Relaxed structures from a DFT study of the aqueous cleavage of the Si-Si bond of SiH(GeH3)(SiH3)-SiH3 (a cluster model of SiGe) by F⁻; 3 further explicit waters

They can include metastable forms and fragments. Learned potentials proposed many of the starting structures.

The reactants' complex (1 F, 1 Ge, 16 H, 3 O and 3 Si atoms, charge -1, singlet), relaxed in B3LYP-D4 in a continuum of water:
24
pbc="F F F"
Si -0.598 3.411 0.346
Si -0.36 1.088 0.137
Ge -0.967 0.451 -2.091
Si -1.735 0.013 1.701
F 1.916 -2.398 0.212
O 2.844 -0.985 -1.755
O 1.756 -1.363 2.577
O -0.349 -3.33 -0.625
H 0.23 4.125 -0.662
H -2.021 3.787 0.131
H -0.191 3.876 1.699
H 1.061 0.721 0.384
H -1.469 -1.007 -2.155
H -2.1 1.359 -2.614
H 0.241 0.583 -3.042
H -3.147 0.419 1.469
H -1.364 0.398 3.089
H -1.645 -1.464 1.576
H 2.095 -0.481 -2.106
H 2.467 -1.512 -0.995
H 1.778 -0.404 2.45
H 1.818 -1.742 1.654
H 0.52 -2.958 -0.302
H -0.779 -2.589 -1.077

The products' complex (1 F, 1 Ge, 16 H, 3 O and 3 Si atoms, charge -1, singlet), relaxed in B3LYP-D4 in a continuum of water:
24
pbc="F F F"
Si 0.298 0.695 -2.29
Si 1.337 -0.867 -0.878
Ge -0.789 -2.346 -1.064
Si -2.668 0.082 1.725
F 2.816 0.089 -0.736
O 2.641 2.705 0.144
O 1.19 -0.759 0.82
O 0.695 1.729 1.925
H -0.813 1.369 -1.56
H -0.324 -0.016 -3.445
H 1.158 1.776 -2.857
H 2.102 -1.998 -1.474
H -2.222 -1.703 -1.014
H -0.945 -3.505 -0.013
H -0.848 -3.136 -2.42
H -3.966 -0.588 1.468
H -1.626 -0.945 1.967
H -2.298 0.913 0.557
H 1.964 2.512 0.83
H -2.796 0.943 2.927
H 0.47 -1.29 1.191
H 0.868 0.82 1.583
H 2.806 1.821 -0.241
H 0.952 1.698 2.858

An intermediate (1 F, 1 Ge, 16 H, 3 O and 3 Si atoms, charge -1, singlet), relaxed in B3LYP-D4 in a continuum of water:
24
pbc="F F F"
Si -0.797 -0.71 2.618
Si 0.144 -1.156 0.524
Ge 2.051 -2.432 1.648
Si 1.69 0.38 -0.326
F -1.319 -0.322 -0.376
O -1.203 0.237 -2.993
O -1.293 2.969 -2.654
O -1.824 2.345 0.064
H -1.2 -1.979 3.29
H 0.228 -0.069 3.49
H -1.994 0.179 2.614
H -0.203 -2.39 -0.231
H 1.602 -3.598 2.594
H 3.065 -1.65 2.55
H 2.999 -3.172 0.644
H 2.372 1.053 0.815
H 1.137 1.45 -1.202
H 2.749 -0.319 -1.109
H -1.985 -0.131 -3.431
H -1.28 -0.04 -2.049
H -1.242 2.004 -2.862
H -0.387 3.294 -2.762
H -1.669 1.381 -0.017
H -1.64 2.678 -0.84

An intermediate (1 F, 1 Ge, 16 H, 3 O and 3 Si atoms, charge -1, singlet), relaxed in B3LYP-D4 in a continuum of water:
24
pbc="F F F"
Si -0.936 3.044 1.147
Si -0.249 1.972 -0.819
Ge -1.585 0.145 -1.594
Si 2.894 -1.281 -0.528
F -0.547 3.131 -2.002
O 0.363 0.385 0.985
O 0.281 -3.163 0.589
O -1.486 -1.49 1.842
H -1.66 4.31 0.841
H 0.227 3.387 2.008
H -1.855 2.173 1.925
H 1.211 1.794 -0.985
H -2.753 -0.134 -0.623
H -2.203 0.474 -2.974
H -0.771 -1.156 -1.735
H 3.777 -0.067 -0.256
H 3.988 -2.34 -0.429
H 2.866 -1.165 -2.049
H 1.042 -0.236 0.611
H -0.933 -2.171 1.382
H -0.066 -3.515 -0.246
H 0.995 -2.524 0.31
H -2.257 -1.366 1.267
H -0.345 -0.209 1.332
